Relaxed structures: In0.75Ga0.25As/In0.8125Al0.1875As0.125P0.875 on AlAs0.25Sb0.75(001)

Each layer is strained to the substrate's lattice, and an alloy is one quasirandom cell.

Bulk In0.8125Al0.1875As0.125P0.875, strained in its (001) plane (3 Al, 2 As, 13 In and 14 P atoms), relaxed in r2SCAN+rVV10:
32
Lattice="8.5419 0 0 0 8.5419 0 0 0 11.1601" pbc="T T T"
In 0.023 4.283 0.687
Al 4.242 4.291 0.68
In 4.284 8.517 0.719
In 8.523 8.522 0.724
P 2.244 4.281 1.997
As 6.299 4.381 2.078
P 2.148 8.537 2.112
P 6.386 8.431 2.194
In 6.33 2.131 3.485
In 2.222 2.172 3.457
In 2.177 6.374 3.489
Al 6.371 6.415 3.523
P 8.446 6.403 4.775
As 0.011 2.135 4.864
P 4.371 6.311 4.896
P 4.269 2.234 4.99
Al 4.291 4.293 6.252
In 8.523 4.331 6.275
In 4.284 8.522 6.268
In 8.528 8.478 6.297
P 2.246 4.291 7.557
P 6.295 4.277 7.592
P 2.153 8.528 7.681
P 6.388 8.537 7.718
In 2.173 2.171 9.053
In 6.369 2.176 9.075
In 2.178 6.375 9.059
In 6.36 6.366 9.079
P 0.006 6.401 10.423
P 8.54 2.135 10.452
P 4.259 6.305 10.543
P 4.272 2.231 10.569

A superlattice of the two layers (5 Al, 28 As, 5 Ga, 38 In and 20 P atoms), relaxed in r2SCAN:
96
Lattice="8.5419 0 0 0 8.5419 0 0 0 34.4923" pbc="T T T"
Ga 4.297 4.308 0.691
In 4.281 8.513 0.712
In 8.537 8.463 0.741
In 8.525 4.348 0.778
As 2.27 4.325 2.138
As 6.277 4.292 2.172
As 2.157 8.498 2.235
As 6.389 8.53 2.245
In 2.202 2.163 3.66
In 6.344 2.157 3.707
In 6.334 6.393 3.749
In 2.219 6.386 3.788
As 0.012 2.151 5.111
As 8.527 6.4 5.184
As 4.261 2.138 5.321
As 4.299 6.41 5.414
Ga 4.281 0.036 6.699
In 8.518 0.033 6.664
Ga 4.283 4.242 6.69
In 8.518 4.247 6.664
As 2.225 4.268 8.041
As 2.234 0.004 8.066
As 6.294 0.105 8.146
As 6.306 4.175 8.121
In 2.181 2.15 9.575
Ga 6.336 2.158 9.562
In 2.196 6.393 9.574
In 6.346 6.395 9.568
As 8.428 2.126 10.906
As 8.54 6.419 11.01
As 4.364 2.228 11.071
As 4.273 6.31 11.175
In 4.294 0.027 12.541
In 8.509 0.034 12.514
Ga 4.291 4.24 12.531
In 8.522 4.24 12.471
As 2.219 4.222 13.906
As 6.323 4.256 13.942
As 2.133 0.038 14.016
As 6.401 0.009 14.081
In 2.164 6.374 15.441
In 6.378 6.359 15.517
In 2.17 2.16 15.562
In 6.372 2.176 15.554
As 8.534 2.125 17.043
As 4.246 6.298 17.045
As 0.021 6.402 16.962
As 4.279 2.227 17.147
In 0.026 4.294 18.503
Al 4.238 4.304 18.494
In 4.285 8.492 18.516
In 8.522 8.503 18.553
P 2.248 4.288 19.815
As 6.298 4.395 19.889
P 2.158 8.528 19.926
P 6.377 8.418 20.009
In 6.33 2.132 21.285
In 2.23 2.17 21.266
In 2.182 6.375 21.311
Al 6.37 6.415 21.347
P 8.448 6.401 22.588
As 0.012 2.133 22.663
P 4.374 6.309 22.716
P 4.275 2.234 22.798
Al 4.294 4.289 24.063
In 8.524 4.326 24.08
In 4.288 8.522 24.078
In 8.529 8.479 24.103
P 2.248 4.289 25.362
P 6.297 4.274 25.397
P 2.154 8.529 25.484
P 6.391 8.537 25.523
In 2.176 2.169 26.855
In 6.371 2.175 26.878
In 2.181 6.375 26.86
In 6.364 6.366 26.881
P 0.001 2.133 28.248
P 0.009 6.4 28.221
P 4.263 6.306 28.343
P 4.275 2.228 28.369
In 0.022 4.279 29.639
Al 4.243 4.287 29.633
In 4.286 8.516 29.684
In 8.524 8.522 29.679
P 2.245 4.278 30.941
As 6.302 4.377 31.028
P 2.146 8.541 31.069
P 6.391 8.436 31.153
In 6.344 2.137 32.447
In 2.217 2.18 32.412
In 2.173 6.369 32.428
Al 6.379 6.411 32.463
P 8.447 6.388 33.719
As 0.019 2.15 33.842
P 4.374 6.315 33.817
P 4.269 2.236 33.934
